Relaxed structures from a DFT study of Ru(chd)(CO)3 adsorbed on Ru(0001) precovered with 10.1 H per nm²

They can include metastable forms and reference structures, such as a clean host or a free molecule. Learned potentials proposed many of the starting structures, and made any amorphous part.

A slab (C9H24O3Ru101), relaxed in rev-vdW-DF2 with the first 50 atoms held:
137
Lattice="13.5531 0 0 -6.7765 11.7373 0 0 0 27.5" pbc="T T F"
Ru 0 1.565 6
Ru 2.711 1.565 6
Ru 5.421 1.565 6
Ru 8.132 1.565 6
Ru 10.842 1.565 6
Ru -1.355 3.912 6
Ru 1.355 3.912 6
Ru 4.066 3.912 6
Ru 6.777 3.912 6
Ru 9.487 3.912 6
Ru -2.711 6.26 6
Ru 0 6.26 6
Ru 2.711 6.26 6
Ru 5.421 6.26 6
Ru 8.132 6.26 6
Ru -4.066 8.607 6
Ru -1.355 8.607 6
Ru 1.355 8.607 6
Ru 4.066 8.607 6
Ru 6.776 8.607 6
Ru -5.421 10.955 6
Ru -2.711 10.955 6
Ru 0 10.955 6
Ru 2.711 10.955 6
Ru 5.421 10.955 6
Ru 1.355 0.782 8.138
Ru 4.066 0.782 8.138
Ru 6.777 0.782 8.138
Ru 9.487 0.782 8.138
Ru 12.198 0.782 8.138
Ru 0 3.13 8.138
Ru 2.711 3.13 8.138
Ru 5.421 3.13 8.138
Ru 8.132 3.13 8.138
Ru 10.843 3.13 8.138
Ru -1.355 5.477 8.138
Ru 1.355 5.477 8.138
Ru 4.066 5.477 8.138
Ru 6.777 5.477 8.138
Ru 9.487 5.477 8.138
Ru -2.711 7.825 8.138
Ru 0 7.825 8.138
Ru 2.711 7.825 8.138
Ru 5.421 7.825 8.138
Ru 8.132 7.825 8.138
Ru -4.066 10.172 8.138
Ru -1.355 10.172 8.138
Ru 1.355 10.172 8.138
Ru 4.066 10.172 8.138
Ru 6.777 10.172 8.138
Ru 10.841 1.566 10.247
Ru -1.357 3.913 10.244
Ru -0.002 6.261 10.249
Ru 2.709 10.955 10.249
Ru -0.007 1.568 10.273
Ru 2.714 1.568 10.267
Ru 5.424 1.569 10.27
Ru 8.141 1.561 10.259
Ru 1.356 3.905 10.251
Ru 4.063 3.924 10.267
Ru 6.779 3.904 10.258
Ru 9.488 3.913 10.255
Ru -2.704 6.252 10.256
Ru 2.728 6.272 10.269
Ru 5.395 6.274 10.289
Ru 8.139 6.265 10.263
Ru -4.066 8.602 10.258
Ru -1.352 8.607 10.268
Ru 1.367 8.599 10.267
Ru 4.064 8.581 10.273
Ru 6.764 8.6 10.263
Ru -5.422 10.955 10.257
Ru -2.712 10.956 10.272
Ru 0.001 10.954 10.27
Ru 5.428 10.954 10.255
Ru 9.491 0.774 12.344
Ru 12.194 0.765 12.346
Ru 0.01 3.131 12.344
Ru 2.718 3.13 12.349
Ru 5.408 3.129 12.348
Ru 1.293 5.435 12.322
Ru -1.352 5.48 12.341
Ru 6.807 5.453 12.326
Ru -0.009 7.834 12.341
Ru 8.144 7.853 12.345
Ru 1.345 10.172 12.343
Ru 4.065 10.241 12.319
Ru 6.803 10.175 12.34
Ru 1.353 0.762 12.383
Ru 4.067 0.783 12.392
Ru 6.778 0.787 12.392
Ru 8.127 3.131 12.384
Ru 10.87 3.115 12.377
Ru 9.474 5.48 12.386
Ru -2.735 7.828 12.386
Ru -4.069 10.17 12.354
Ru -1.355 10.174 12.391
Ru 4.063 5.447 12.496
Ru 2.65 7.85 12.516
Ru 5.436 7.837 12.555
H 5.421 0.004 13.434
H 9.503 2.321 13.4
H 1.349 2.388 13.415
H 4.057 2.389 13.433
H 6.789 2.388 13.434
H 12.188 2.351 13.417
H -2.685 4.702 13.398
H -1.332 7.019 13.409
H 9.452 7.027 13.445
H -2.732 9.381 13.426
H 0.029 9.37 13.428
H -4.076 11.725 13.428
H 1.395 11.723 13.419
H 6.75 11.709 13.433
H 8.434 4.521 13.485
H 6.809 8.634 13.481
C 5.525 6.096 14.017
C 2.369 6.208 13.983
C 3.957 8.858 13.958
O 6.537 5.529 14.47
O 1.393 5.593 14.465
O 4.003 10.011 14.453
Ru 3.983 7.036 14.786
H 3.294 4.686 16.292
H 5.732 8.782 16.267
C 3.837 5.607 16.528
C 5.183 7.867 16.514
H 5.752 4.657 16.68
H 6.931 6.638 16.665
C 3.05 6.778 16.745
C 3.78 8.004 16.737
H 1.959 6.762 16.775
H 3.274 8.97 16.757
C 5.183 5.446 17.192
C 5.97 6.768 17.184
H 5.017 5.09 18.226
H 6.212 7.092 18.213

A slab (C9H24O3Ru101), relaxed in rev-vdW-DF2 with the first 50 atoms held:
137
Lattice="13.5531 0 0 -6.7765 11.7373 0 0 0 27.5" pbc="T T F"
Ru 0 1.565 6
Ru 2.711 1.565 6
Ru 5.421 1.565 6
Ru 8.132 1.565 6
Ru 10.842 1.565 6
Ru -1.355 3.912 6
Ru 1.355 3.912 6
Ru 4.066 3.912 6
Ru 6.777 3.912 6
Ru 9.487 3.912 6
Ru -2.711 6.26 6
Ru 0 6.26 6
Ru 2.711 6.26 6
Ru 5.421 6.26 6
Ru 8.132 6.26 6
Ru -4.066 8.607 6
Ru -1.355 8.607 6
Ru 1.355 8.607 6
Ru 4.066 8.607 6
Ru 6.776 8.607 6
Ru -5.421 10.955 6
Ru -2.711 10.955 6
Ru 0 10.955 6
Ru 2.711 10.955 6
Ru 5.421 10.955 6
Ru 1.355 0.782 8.138
Ru 4.066 0.782 8.138
Ru 6.777 0.782 8.138
Ru 9.487 0.782 8.138
Ru 12.198 0.782 8.138
Ru 0 3.13 8.138
Ru 2.711 3.13 8.138
Ru 5.421 3.13 8.138
Ru 8.132 3.13 8.138
Ru 10.843 3.13 8.138
Ru -1.355 5.477 8.138
Ru 1.355 5.477 8.138
Ru 4.066 5.477 8.138
Ru 6.777 5.477 8.138
Ru 9.487 5.477 8.138
Ru -2.711 7.825 8.138
Ru 0 7.825 8.138
Ru 2.711 7.825 8.138
Ru 5.421 7.825 8.138
Ru 8.132 7.825 8.138
Ru -4.066 10.172 8.138
Ru -1.355 10.172 8.138
Ru 1.355 10.172 8.138
Ru 4.066 10.172 8.138
Ru 6.777 10.172 8.138
Ru 10.847 1.565 10.245
Ru 9.492 3.912 10.245
Ru 8.137 6.262 10.248
Ru 5.427 10.955 10.247
Ru -0.004 1.562 10.257
Ru 2.712 1.568 10.268
Ru 5.423 1.565 10.268
Ru 8.14 1.567 10.275
Ru -1.351 3.914 10.252
Ru 1.356 3.906 10.258
Ru 4.069 3.923 10.268
Ru 6.779 3.905 10.252
Ru -2.713 6.255 10.26
Ru -0.003 6.26 10.259
Ru 2.734 6.272 10.281
Ru 5.401 6.274 10.279
Ru -4.062 8.607 10.269
Ru -1.348 8.604 10.269
Ru 1.375 8.598 10.275
Ru 4.068 8.582 10.271
Ru 6.772 8.603 10.26
Ru -5.418 10.955 10.269
Ru -2.707 10.955 10.269
Ru 0.004 10.95 10.269
Ru 2.709 10.957 10.251
Ru 9.49 0.776 12.347
Ru 12.198 0.77 12.34
Ru 2.728 3.127 12.35
Ru 5.419 3.13 12.345
Ru 8.127 3.133 12.346
Ru 6.835 5.447 12.319
Ru 1.329 5.453 12.333
Ru 9.481 5.481 12.34
Ru 8.137 7.83 12.341
Ru 1.353 10.168 12.346
Ru 4.076 10.24 12.316
Ru 6.788 10.171 12.341
Ru 1.358 0.787 12.388
Ru 4.069 0.784 12.39
Ru 6.785 0.783 12.392
Ru 0.011 3.134 12.382
Ru 10.821 3.115 12.374
Ru -1.349 5.479 12.383
Ru -2.702 7.819 12.39
Ru 0.007 7.838 12.351
Ru -4.065 10.171 12.388
Ru -1.35 10.172 12.394
Ru 4.089 5.449 12.498
Ru 5.468 7.838 12.483
Ru 2.683 7.853 12.531
H 2.709 0.002 13.43
H 5.419 0 13.434
H 12.188 2.321 13.393
H 1.344 2.392 13.435
H 4.071 2.391 13.432
H 6.785 2.392 13.424
H 9.501 2.354 13.421
H 10.817 4.697 13.398
H -1.321 7.005 13.436
H 9.457 7.017 13.418
H -2.71 9.386 13.43
H 0.036 9.374 13.432
H 8.092 9.368 13.426
H 1.404 11.722 13.423
H 6.739 11.721 13.418
H -0.295 4.522 13.482
C 5.702 6.133 14.021
C 2.532 6.2 13.971
C 4.057 8.871 13.951
O 4.085 10.023 14.448
O 6.71 5.543 14.457
O 1.567 5.597 14.486
Ru 4.145 7.055 14.772
H 5.792 8.893 16.241
H 3.57 4.678 16.288
C 4.063 5.628 16.52
C 5.292 7.951 16.492
H 7.095 6.801 16.62
H 6.015 4.764 16.711
C 3.216 6.757 16.731
C 3.884 8.016 16.72
H 3.331 8.957 16.739
H 2.127 6.686 16.76
C 5.41 5.541 17.198
C 6.14 6.896 17.158
H 5.252 5.208 18.24
H 6.39 7.243 18.177

A slab (C9H24O3Ru101), relaxed in rev-vdW-DF2 with the first 50 atoms held:
137
Lattice="13.5531 0 0 -6.7765 11.7373 0 0 0 27.5" pbc="T T F"
Ru 0 1.565 6
Ru 2.711 1.565 6
Ru 5.421 1.565 6
Ru 8.132 1.565 6
Ru 10.842 1.565 6
Ru -1.355 3.912 6
Ru 1.355 3.912 6
Ru 4.066 3.912 6
Ru 6.777 3.912 6
Ru 9.487 3.912 6
Ru -2.711 6.26 6
Ru 0 6.26 6
Ru 2.711 6.26 6
Ru 5.421 6.26 6
Ru 8.132 6.26 6
Ru -4.066 8.607 6
Ru -1.355 8.607 6
Ru 1.355 8.607 6
Ru 4.066 8.607 6
Ru 6.776 8.607 6
Ru -5.421 10.955 6
Ru -2.711 10.955 6
Ru 0 10.955 6
Ru 2.711 10.955 6
Ru 5.421 10.955 6
Ru 1.355 0.782 8.138
Ru 4.066 0.782 8.138
Ru 6.777 0.782 8.138
Ru 9.487 0.782 8.138
Ru 12.198 0.782 8.138
Ru 0 3.13 8.138
Ru 2.711 3.13 8.138
Ru 5.421 3.13 8.138
Ru 8.132 3.13 8.138
Ru 10.843 3.13 8.138
Ru -1.355 5.477 8.138
Ru 1.355 5.477 8.138
Ru 4.066 5.477 8.138
Ru 6.777 5.477 8.138
Ru 9.487 5.477 8.138
Ru -2.711 7.825 8.138
Ru 0 7.825 8.138
Ru 2.711 7.825 8.138
Ru 5.421 7.825 8.138
Ru 8.132 7.825 8.138
Ru -4.066 10.172 8.138
Ru -1.355 10.172 8.138
Ru 1.355 10.172 8.138
Ru 4.066 10.172 8.138
Ru 6.777 10.172 8.138
Ru 2.715 1.563 10.249
Ru 5.42 1.564 10.246
Ru -2.71 10.955 10.248
Ru -0.003 1.56 10.256
Ru 8.137 1.557 10.258
Ru 10.838 1.578 10.265
Ru -1.376 3.929 10.271
Ru 1.36 3.916 10.257
Ru 4.068 3.9 10.273
Ru 6.773 3.912 10.252
Ru 9.51 3.93 10.28
Ru -2.708 6.239 10.267
Ru -0.015 6.25 10.263
Ru 2.711 6.256 10.258
Ru 5.426 6.257 10.267
Ru 8.143 6.257 10.262
Ru -4.07 8.61 10.253
Ru -1.35 8.607 10.257
Ru 1.356 8.61 10.257
Ru 4.068 8.601 10.26
Ru 6.779 8.604 10.269
Ru -5.41 10.957 10.276
Ru -0.007 10.963 10.272
Ru 2.715 10.955 10.259
Ru 5.42 10.955 10.268
Ru 1.351 0.793 12.349
Ru 6.783 0.789 12.348
Ru 12.214 0.765 12.344
Ru 0.056 3.09 12.323
Ru 5.421 3.13 12.348
Ru 8.072 3.1 12.326
Ru 1.375 5.489 12.338
Ru 6.773 5.487 12.339
Ru 0.031 7.836 12.336
Ru 2.711 7.822 12.35
Ru 8.127 7.82 12.346
Ru -2.716 7.899 12.326
Ru -4.063 10.167 12.349
Ru -1.354 10.16 12.345
Ru 4.072 0.783 12.384
Ru 9.485 0.777 12.384
Ru 2.692 3.131 12.351
Ru 4.05 5.482 12.388
Ru 5.421 7.827 12.39
Ru 4.073 10.144 12.38
Ru 1.355 10.157 12.38
Ru 6.783 10.176 12.392
Ru 10.839 3.129 12.535
Ru 9.434 5.495 12.51
Ru -1.317 5.505 12.588
H 0.011 0.039 13.434
H 2.732 0.012 13.41
H 5.405 0.008 13.41
H 8.127 0.054 13.435
H 4.064 2.329 13.411
H 2.679 4.689 13.435
H 5.44 4.675 13.41
H 4.044 7.032 13.428
H 6.803 7.024 13.425
H -5.386 9.375 13.421
H -0.015 9.367 13.433
H 2.701 9.379 13.426
H 5.421 9.394 13.438
H 4.036 11.651 13.394
H 0.067 6.297 13.486
H 10.402 1.81 13.582
C -1.212 3.797 13.953
C -2.681 6.537 13.971
C 9.071 4.009 14.057
O -0.23 3.193 14.455
O 8.087 3.373 14.47
O -2.7 7.688 14.466
Ru 10.747 4.72 14.789
H 11.265 2.295 16.247
H 9.198 6.585 16.32
C 10.808 3.256 16.504
C 9.67 5.623 16.546
H 8.824 2.469 16.692
H -0.767 4.237 16.729
C -1.852 4.349 16.722
H 7.823 4.547 16.71
C -2.47 5.634 16.748
H -1.882 6.553 16.772
C 9.469 3.201 17.198
C 8.799 4.587 17.215
H 9.624 2.824 18.226
H 8.6 4.92 18.25

A slab (C9H24O3Ru101), relaxed in rev-vdW-DF2 with the first 50 atoms held:
137
Lattice="13.5531 0 0 -6.7765 11.7373 0 0 0 27.5" pbc="T T F"
Ru 0 1.565 6
Ru 2.711 1.565 6
Ru 5.421 1.565 6
Ru 8.132 1.565 6
Ru 10.842 1.565 6
Ru -1.355 3.912 6
Ru 1.355 3.912 6
Ru 4.066 3.912 6
Ru 6.777 3.912 6
Ru 9.487 3.912 6
Ru -2.711 6.26 6
Ru 0 6.26 6
Ru 2.711 6.26 6
Ru 5.421 6.26 6
Ru 8.132 6.26 6
Ru -4.066 8.607 6
Ru -1.355 8.607 6
Ru 1.355 8.607 6
Ru 4.066 8.607 6
Ru 6.776 8.607 6
Ru -5.421 10.955 6
Ru -2.711 10.955 6
Ru 0 10.955 6
Ru 2.711 10.955 6
Ru 5.421 10.955 6
Ru 1.355 0.782 8.138
Ru 4.066 0.782 8.138
Ru 6.777 0.782 8.138
Ru 9.487 0.782 8.138
Ru 12.198 0.782 8.138
Ru 0 3.13 8.138
Ru 2.711 3.13 8.138
Ru 5.421 3.13 8.138
Ru 8.132 3.13 8.138
Ru 10.843 3.13 8.138
Ru -1.355 5.477 8.138
Ru 1.355 5.477 8.138
Ru 4.066 5.477 8.138
Ru 6.777 5.477 8.138
Ru 9.487 5.477 8.138
Ru -2.711 7.825 8.138
Ru 0 7.825 8.138
Ru 2.711 7.825 8.138
Ru 5.421 7.825 8.138
Ru 8.132 7.825 8.138
Ru -4.066 10.172 8.138
Ru -1.355 10.172 8.138
Ru 1.355 10.172 8.138
Ru 4.066 10.172 8.138
Ru 6.777 10.172 8.138
Ru -0.005 1.57 10.255
Ru 2.71 1.561 10.259
Ru 5.424 1.563 10.267
Ru 8.136 1.567 10.263
Ru 10.844 1.557 10.272
Ru -1.351 3.912 10.261
Ru 1.365 3.909 10.254
Ru 4.064 3.914 10.272
Ru 6.774 3.912 10.268
Ru 9.491 3.911 10.262
Ru -2.711 6.256 10.271
Ru -0.002 6.26 10.259
Ru 2.708 6.26 10.264
Ru 5.425 6.254 10.259
Ru 8.136 6.261 10.258
Ru -4.065 8.607 10.268
Ru -1.356 8.607 10.265
Ru 1.362 8.608 10.273
Ru 4.071 8.602 10.261
Ru 6.769 8.609 10.263
Ru 0 10.95 10.26
Ru -5.419 10.957 10.257
Ru -2.712 10.959 10.273
Ru 2.714 10.955 10.261
Ru 5.429 10.952 10.261
Ru 1.339 0.784 12.337
Ru 0.02 3.13 12.338
Ru 2.71 3.106 12.343
Ru 6.796 5.489 12.343
Ru 5.435 7.804 12.344
Ru 8.107 7.822 12.341
Ru 6.807 10.159 12.343
Ru 4.047 0.822 12.369
Ru 6.79 0.776 12.366
Ru 9.459 0.769 12.368
Ru 12.239 0.778 12.366
Ru 5.417 3.133 12.369
Ru 8.13 3.132 12.363
Ru 10.852 3.147 12.395
Ru -1.336 5.465 12.363
Ru 1.349 5.454 12.362
Ru 4.079 5.497 12.367
Ru 9.446 5.475 12.367
Ru -2.733 7.833 12.393
Ru 0.007 7.799 12.392
Ru 2.738 7.81 12.365
Ru -4.096 10.171 12.365
Ru -1.34 10.182 12.389
Ru 1.358 10.2 12.37
Ru 4.071 10.172 12.392
H 2.661 0.032 13.422
H 5.427 0.017 13.414
H -1.316 2.345 13.42
H 6.777 2.343 13.421
H 9.488 2.373 13.413
H 2.687 4.676 13.41
H 5.422 4.726 13.421
H 10.84 4.678 13.423
H -1.346 7.029 13.417
H 1.352 7.01 13.42
H 9.442 7.042 13.428
H -2.73 9.39 13.419
H 0.009 9.395 13.412
H 2.736 9.418 13.414
H 5.436 9.385 13.414
H 4.086 11.713 13.409
H -1.191 10.357 15.424
H -0.572 7.877 15.469
O 8.974 0.514 15.789
O 3.274 7.785 15.853
C 1.807 11.252 16.218
C 2.475 8.511 16.266
C -0.62 8.467 16.387
C -0.964 9.845 16.362
Ru 1.128 9.648 17.029
C -0.845 10.524 17.622
H -0.937 11.614 17.597
H 0.225 6.963 17.681
C -0.206 7.968 17.669
C 1.917 9.875 18.756
C -0.986 8.36 18.91
C -1.36 9.854 18.882
H -2.457 9.979 18.928
H -1.894 7.734 18.972
H -0.39 8.124 19.804
O 2.319 9.993 19.831
H -0.956 10.374 19.763

A slab (C9H24O3Ru101), relaxed in rev-vdW-DF2 with the first 50 atoms held:
137
Lattice="13.5531 0 0 -6.7765 11.7373 0 0 0 27.5" pbc="T T F"
Ru 0 1.565 6
Ru 2.711 1.565 6
Ru 5.421 1.565 6
Ru 8.132 1.565 6
Ru 10.842 1.565 6
Ru -1.355 3.912 6
Ru 1.355 3.912 6
Ru 4.066 3.912 6
Ru 6.776 3.912 6
Ru 9.487 3.912 6
Ru -2.711 6.26 6
Ru 0 6.26 6
Ru 2.711 6.26 6
Ru 5.421 6.26 6
Ru 8.132 6.26 6
Ru -4.066 8.607 6
Ru -1.355 8.607 6
Ru 1.355 8.607 6
Ru 4.066 8.607 6
Ru 6.776 8.607 6
Ru -5.421 10.955 6
Ru -2.711 10.955 6
Ru 0 10.955 6
Ru 2.711 10.955 6
Ru 5.421 10.955 6
Ru 1.355 0.782 8.138
Ru 4.066 0.782 8.138
Ru 6.776 0.782 8.138
Ru 9.487 0.782 8.138
Ru 12.198 0.782 8.138
Ru 0 3.13 8.138
Ru 2.711 3.13 8.138
Ru 5.421 3.13 8.138
Ru 8.132 3.13 8.138
Ru 10.842 3.13 8.138
Ru -1.355 5.477 8.138
Ru 1.355 5.477 8.138
Ru 4.066 5.477 8.138
Ru 6.776 5.477 8.138
Ru 9.487 5.477 8.138
Ru -2.711 7.825 8.138
Ru 0 7.825 8.138
Ru 2.711 7.825 8.138
Ru 5.421 7.825 8.138
Ru 8.132 7.825 8.138
Ru -4.066 10.172 8.138
Ru -1.355 10.172 8.138
Ru 1.355 10.172 8.138
Ru 4.066 10.172 8.138
Ru 6.776 10.172 8.138
Ru -0.005 1.57 10.255
Ru 2.709 1.561 10.258
Ru 5.424 1.563 10.267
Ru 8.136 1.567 10.263
Ru 10.844 1.557 10.272
Ru -1.351 3.912 10.261
Ru 1.365 3.909 10.254
Ru 4.064 3.914 10.272
Ru 6.774 3.912 10.268
Ru 9.491 3.911 10.262
Ru -2.711 6.256 10.271
Ru -0.002 6.26 10.259
Ru 2.708 6.26 10.264
Ru 5.425 6.254 10.259
Ru 8.136 6.261 10.258
Ru -4.065 8.607 10.268
Ru -1.356 8.607 10.265
Ru 1.362 8.608 10.273
Ru 4.071 8.602 10.262
Ru 6.769 8.608 10.264
Ru 0 10.949 10.26
Ru -5.42 10.957 10.257
Ru -2.712 10.959 10.273
Ru 2.714 10.954 10.261
Ru 5.429 10.952 10.261
Ru 1.339 0.784 12.337
Ru 0.02 3.13 12.338
Ru 2.71 3.106 12.343
Ru 6.796 5.489 12.343
Ru 5.435 7.804 12.344
Ru 8.107 7.822 12.341
Ru 6.807 10.159 12.343
Ru 4.047 0.822 12.368
Ru 6.79 0.776 12.366
Ru 9.459 0.769 12.368
Ru 12.239 0.778 12.366
Ru 5.417 3.133 12.369
Ru 8.13 3.133 12.363
Ru 10.852 3.147 12.395
Ru -1.336 5.466 12.363
Ru 1.349 5.454 12.362
Ru 4.079 5.497 12.368
Ru 9.446 5.475 12.367
Ru -2.733 7.833 12.394
Ru 0.006 7.799 12.392
Ru 2.738 7.81 12.366
Ru -4.096 10.171 12.366
Ru -1.34 10.182 12.389
Ru 1.358 10.2 12.37
Ru 4.071 10.172 12.392
H 2.661 0.032 13.423
H 5.427 0.019 13.411
H -1.316 2.345 13.42
H 6.777 2.342 13.421
H 9.488 2.374 13.412
H 2.687 4.676 13.41
H 5.422 4.726 13.421
H 10.84 4.678 13.423
H -1.345 7.029 13.419
H 1.351 7.011 13.42
H 9.442 7.042 13.428
H -2.731 9.39 13.419
H 0.009 9.395 13.413
H 2.736 9.418 13.415
H 5.436 9.384 13.414
H 4.086 11.713 13.409
H -1.213 10.464 15.396
H -0.658 7.971 15.496
O 8.998 0.556 15.768
O 3.183 7.802 15.875
C 1.803 11.307 16.2
C 2.401 8.551 16.279
C -1.003 9.966 16.346
C -0.695 8.581 16.401
Ru 1.081 9.731 17.026
H 5.841 0.022 17.543
C -0.871 10.669 17.592
H 0.107 7.083 17.731
C -0.299 8.099 17.695
C 1.871 9.964 18.751
C -1.072 8.537 18.924
C -1.409 10.039 18.863
H -2.503 10.193 18.901
H -1.997 7.936 18.995
H -0.996 10.567 19.735
H -0.487 8.305 19.826
O 2.274 10.088 19.825

A slab (C9H24O3Ru101), relaxed in rev-vdW-DF2 with the first 50 atoms held:
137
Lattice="13.5531 0 0 -6.7765 11.7373 0 0 0 27.5" pbc="T T F"
Ru 0 1.565 6
Ru 2.711 1.565 6
Ru 5.421 1.565 6
Ru 8.132 1.565 6
Ru 10.842 1.565 6
Ru -1.355 3.912 6
Ru 1.355 3.912 6
Ru 4.066 3.912 6
Ru 6.777 3.912 6
Ru 9.487 3.912 6
Ru -2.711 6.26 6
Ru 0 6.26 6
Ru 2.711 6.26 6
Ru 5.421 6.26 6
Ru 8.132 6.26 6
Ru -4.066 8.607 6
Ru -1.355 8.607 6
Ru 1.355 8.607 6
Ru 4.066 8.607 6
Ru 6.776 8.607 6
Ru -5.421 10.955 6
Ru -2.711 10.955 6
Ru 0 10.955 6
Ru 2.711 10.955 6
Ru 5.421 10.955 6
Ru 1.355 0.782 8.138
Ru 4.066 0.782 8.138
Ru 6.777 0.782 8.138
Ru 9.487 0.782 8.138
Ru 12.198 0.782 8.138
Ru 0 3.13 8.138
Ru 2.711 3.13 8.138
Ru 5.421 3.13 8.138
Ru 8.132 3.13 8.138
Ru 10.843 3.13 8.138
Ru -1.355 5.477 8.138
Ru 1.355 5.477 8.138
Ru 4.066 5.477 8.138
Ru 6.777 5.477 8.138
Ru 9.487 5.477 8.138
Ru -2.711 7.825 8.138
Ru 0 7.825 8.138
Ru 2.711 7.825 8.138
Ru 5.421 7.825 8.138
Ru 8.132 7.825 8.138
Ru -4.066 10.172 8.138
Ru -1.355 10.172 8.138
Ru 1.355 10.172 8.138
Ru 4.066 10.172 8.138
Ru 6.777 10.172 8.138
Ru 8.135 1.57 10.24
Ru 6.775 3.906 10.247
Ru 0.001 6.257 10.249
Ru 0.008 10.953 10.249
Ru 2.707 10.955 10.242
Ru -0.003 1.56 10.251
Ru 2.72 1.56 10.265
Ru 5.428 1.563 10.262
Ru 10.826 1.555 10.271
Ru -1.344 3.912 10.273
Ru 1.354 3.909 10.263
Ru 4.08 3.901 10.278
Ru 9.502 3.919 10.256
Ru -2.713 6.256 10.27
Ru 2.714 6.255 10.273
Ru 5.424 6.263 10.258
Ru 8.13 6.266 10.256
Ru -4.07 8.605 10.268
Ru -1.357 8.608 10.276
Ru 1.361 8.612 10.276
Ru 4.072 8.604 10.266
Ru 6.779 8.616 10.254
Ru -5.423 10.954 10.262
Ru -2.711 10.96 10.255
Ru 5.415 10.961 10.272
Ru 0.026 3.103 12.337
Ru 4.07 5.495 12.35
Ru 6.765 5.512 12.335
Ru 9.477 5.5 12.344
Ru -1.362 10.158 12.34
Ru 6.737 0.72 12.434
Ru 1.337 0.816 12.361
Ru 4.041 0.791 12.36
Ru 12.229 0.797 12.35
Ru 2.704 3.127 12.362
Ru 5.426 3.116 12.443
Ru 8.142 3.149 12.355
Ru 10.882 3.119 12.366
Ru -1.358 5.471 12.39
Ru 1.356 5.454 12.387
Ru -2.71 7.823 12.392
Ru 0.002 7.815 12.383
Ru 2.712 7.817 12.39
Ru 5.425 7.824 12.352
Ru 8.123 7.81 12.352
Ru -4.056 10.174 12.384
Ru 1.36 10.177 12.359
Ru 4.052 10.17 12.385
Ru 6.777 10.153 12.391
Ru 9.421 0.81 12.464
H 0.004 0.034 13.428
H 2.715 0.008 13.42
H 4.034 2.355 13.449
H -0.011 4.659 13.424
H 2.71 4.676 13.422
H -2.713 4.778 13.387
H -1.349 7.04 13.431
H 1.354 7.032 13.426
H 4.108 7.03 13.435
H 9.439 7.022 13.434
H -2.728 9.394 13.429
H 0.027 9.358 13.391
H 2.702 9.41 13.434
H 5.431 9.388 13.423
H 8.114 9.386 13.422
H 4.03 11.726 13.384
C 6.743 3.804 13.886
C 9.53 2.104 14.052
C 6.41 0.305 14.32
O 6.674 4.949 14.419
O 10.585 2.572 14.509
Ru 7.616 2.073 14.722
O -0.9 11.293 15.076
H 8.505 4.492 15.945
C 8.384 3.47 16.313
H 10.278 0.944 16.516
H 1.253 11.53 16.459
C 8.137 0.875 16.583
C 7.058 3.027 16.592
H 6.183 3.679 16.573
C 6.939 1.619 16.772
H 10.481 3.252 16.765
H 5.966 1.14 16.875
C 9.458 1.357 17.123
C 9.515 2.892 17.136
H 9.591 0.943 18.139
H 9.402 3.276 18.166

A slab (H16Ru100), relaxed in rev-vdW-DF2 with the first 50 atoms held:
116
Lattice="13.5531 0 0 -6.7765 11.7373 0 0 0 27.5" pbc="T T F"
Ru 0 1.565 6
Ru 2.711 1.565 6
Ru 5.421 1.565 6
Ru 8.132 1.565 6
Ru 10.842 1.565 6
Ru -1.355 3.912 6
Ru 1.355 3.912 6
Ru 4.066 3.912 6
Ru 6.777 3.912 6
Ru 9.487 3.912 6
Ru -2.711 6.26 6
Ru 0 6.26 6
Ru 2.711 6.26 6
Ru 5.421 6.26 6
Ru 8.132 6.26 6
Ru -4.066 8.607 6
Ru -1.355 8.607 6
Ru 1.355 8.607 6
Ru 4.066 8.607 6
Ru 6.776 8.607 6
Ru -5.421 10.955 6
Ru -2.711 10.955 6
Ru 0 10.955 6
Ru 2.711 10.955 6
Ru 5.421 10.955 6
Ru 1.355 0.782 8.138
Ru 4.066 0.782 8.138
Ru 6.777 0.782 8.138
Ru 9.487 0.782 8.138
Ru 12.198 0.782 8.138
Ru 0 3.13 8.138
Ru 2.711 3.13 8.138
Ru 5.421 3.13 8.138
Ru 8.132 3.13 8.138
Ru 10.843 3.13 8.138
Ru -1.355 5.477 8.138
Ru 1.355 5.477 8.138
Ru 4.066 5.477 8.138
Ru 6.777 5.477 8.138
Ru 9.487 5.477 8.138
Ru -2.711 7.825 8.138
Ru 0 7.825 8.138
Ru 2.711 7.825 8.138
Ru 5.421 7.825 8.138
Ru 8.132 7.825 8.138
Ru -4.066 10.172 8.138
Ru -1.355 10.172 8.138
Ru 1.355 10.172 8.138
Ru 4.066 10.172 8.138
Ru 6.777 10.172 8.138
Ru -0.004 1.568 10.271
Ru 2.71 1.566 10.269
Ru 5.423 1.564 10.271
Ru 8.134 1.562 10.268
Ru 10.843 1.565 10.255
Ru -1.355 3.912 10.253
Ru 1.354 3.914 10.261
Ru 4.065 3.913 10.257
Ru 6.777 3.915 10.267
Ru 9.487 3.913 10.262
Ru -2.706 6.256 10.267
Ru 0.003 6.258 10.257
Ru 2.71 6.258 10.267
Ru 5.414 6.262 10.258
Ru 8.131 6.261 10.269
Ru -4.064 8.604 10.262
Ru -1.349 8.605 10.269
Ru 1.36 8.603 10.257
Ru 4.065 8.606 10.267
Ru 6.773 8.604 10.251
Ru -5.423 10.958 10.261
Ru -2.71 10.954 10.276
Ru 0.004 10.953 10.27
Ru 2.714 10.952 10.258
Ru 5.422 10.953 10.263
Ru 1.364 5.482 12.328
Ru 4.071 5.488 12.323
Ru 6.743 5.481 12.342
Ru 2.728 7.815 12.325
Ru 5.404 7.814 12.348
Ru 4.056 10.17 12.325
Ru 12.178 0.745 12.366
Ru 1.355 0.76 12.387
Ru 4.068 0.782 12.395
Ru 6.776 0.779 12.395
Ru 9.509 0.753 12.365
Ru 8.113 3.138 12.393
Ru 10.859 3.121 12.385
Ru 0.02 3.164 12.366
Ru 2.709 3.167 12.363
Ru 5.405 3.162 12.365
Ru -1.316 5.473 12.366
Ru 9.466 5.49 12.391
Ru -2.731 7.835 12.39
Ru 0.033 7.804 12.363
Ru 8.114 7.839 12.363
Ru 1.391 10.149 12.364
Ru -4.071 10.169 12.359
Ru -1.349 10.171 12.394
Ru 6.767 10.158 12.362
H 5.429 0.004 13.441
H 9.508 2.341 13.404
H 1.352 2.396 13.415
H 4.057 2.405 13.424
H 6.773 2.369 13.424
H 12.185 2.355 13.407
H -2.695 4.685 13.4
H 8.109 4.705 13.426
H -1.318 7.02 13.411
H 9.466 7.048 13.439
H 6.74 8.597 13.444
H -2.724 9.375 13.433
H 0.05 9.357 13.417
H -4.084 11.731 13.436
H 1.399 11.711 13.419
H 6.741 11.705 13.436
